Relaxed structures: R-3m Bi(01-12) on Fm-3m LaS(100)

4 cells of Bi(01-12) on 5 of LaS(100), with [01-1-1] along [01-3]; the film is strained by +2.5% and −3.2% in the plane and +0.6% along its normal. The learned potential PET-MAD placed the film on the substrate, for up to three pairs of terminations. DFT then relaxed up to 6 Å on each side of the interface, with the rest of the substrate held and the rest of the film rigid, and the same atoms of each slab alone.

The interface (Bi32La20S20), relaxed in r2SCAN+rVV10:
72
Lattice="4.1477 8.2953 0 -8.2953 4.1477 0 0 0 35.84" pbc="T T F"
S -0.001 0.006 7.073
S -4.149 4.153 7.073
S -0.001 4.153 7.073
S -4.149 8.301 7.073
S -0.001 8.301 7.073
La -2.076 2.08 7.32
La -6.224 6.227 7.32
La -2.076 6.227 7.32
La 2.072 6.227 7.32
La -2.076 10.375 7.32
La 0 0.004 10.118
S -2.076 2.078 10.127
La -4.148 4.152 10.118
La 0 4.152 10.118
S -6.223 6.226 10.127
S -2.076 6.226 10.127
S 2.072 6.226 10.127
La -4.148 8.3 10.118
La 0 8.3 10.118
S -2.076 10.374 10.127
La -2.071 2.079 13.009
La -6.219 6.22 13.011
La -2.074 6.224 13.006
La 2.074 6.225 13.004
La -2.066 10.368 13.01
S -8.291 4.148 13.157
S -4.146 4.149 13.191
S 0.003 4.151 13.168
S -4.146 8.299 13.159
S 0.004 8.297 13.169
S -2.046 2.079 15.848
S -2.065 6.242 15.842
S -6.238 6.227 15.858
S 2.084 6.221 15.85
S -2.065 10.339 15.853
La -0.013 4.192 16.305
La -4.182 8.273 16.265
La 0.051 8.312 16.315
La -4.107 12.406 16.256
La -4.149 4.153 16.419
Bi -6.259 4.716 19.127
Bi -3.387 6.308 19.079
Bi 2.583 8.391 19.137
Bi -0.581 10.27 19.146
Bi -1.958 3.422 19.158
Bi 1.699 4.016 19.156
Bi -0.057 6.599 19.187
Bi -4.014 9.903 19.175
Bi -3.366 6.324 22.16
Bi 2.89 8.39 22.238
Bi -1.892 3.34 22.258
Bi 1.154 3.883 22.267
Bi -6.184 5.071 22.312
Bi -3.953 9.541 22.288
Bi -0.905 10.117 22.286
Bi 0.051 7.169 22.356
Bi -2.046 2.826 25.625
Bi 1.199 4.13 25.567
Bi -6.194 4.9 25.625
Bi -2.948 6.204 25.567
Bi 0.028 6.974 25.625
Bi 3.273 8.278 25.567
Bi -4.12 9.048 25.625
Bi -0.875 10.352 25.567
Bi 1.086 3.913 28.612
Bi -3.062 5.987 28.612
Bi 3.16 8.061 28.612
Bi -0.988 10.135 28.612
Bi -1.877 3.173 28.707
Bi -6.025 5.247 28.707
Bi 0.196 7.321 28.707
Bi -3.951 9.395 28.707

The strained slab of R-3m Bi(01-12) alone (Bi32), relaxed in r2SCAN+rVV10:
32
Lattice="4.1477 8.2953 0 -8.2953 4.1477 0 0 0 23.04" pbc="T T F"
Bi 1.2 4.348 6.681
Bi -2.948 6.423 6.68
Bi 3.273 8.496 6.68
Bi -0.874 10.57 6.68
Bi -2.063 3.007 6.93
Bi -6.211 5.08 6.93
Bi 0.011 7.154 6.93
Bi -4.137 9.229 6.93
Bi 1.069 4.079 9.743
Bi -3.079 6.152 9.743
Bi 3.142 8.226 9.743
Bi -1.005 10.3 9.743
Bi -1.908 3.31 9.971
Bi -6.056 5.384 9.97
Bi 0.165 7.458 9.97
Bi -3.982 9.532 9.971
Bi 1.156 4.257 13.228
Bi -2.991 6.331 13.228
Bi 3.23 8.405 13.228
Bi -0.918 10.479 13.228
Bi -2.089 2.953 13.286
Bi -6.237 5.027 13.286
Bi -0.015 7.101 13.286
Bi -4.163 9.175 13.286
Bi 1.043 4.04 16.273
Bi -3.105 6.114 16.273
Bi 3.117 8.188 16.273
Bi -1.031 10.261 16.273
Bi -1.921 3.3 16.369
Bi -6.068 5.374 16.369
Bi 0.153 7.448 16.369
Bi -3.994 9.522 16.369
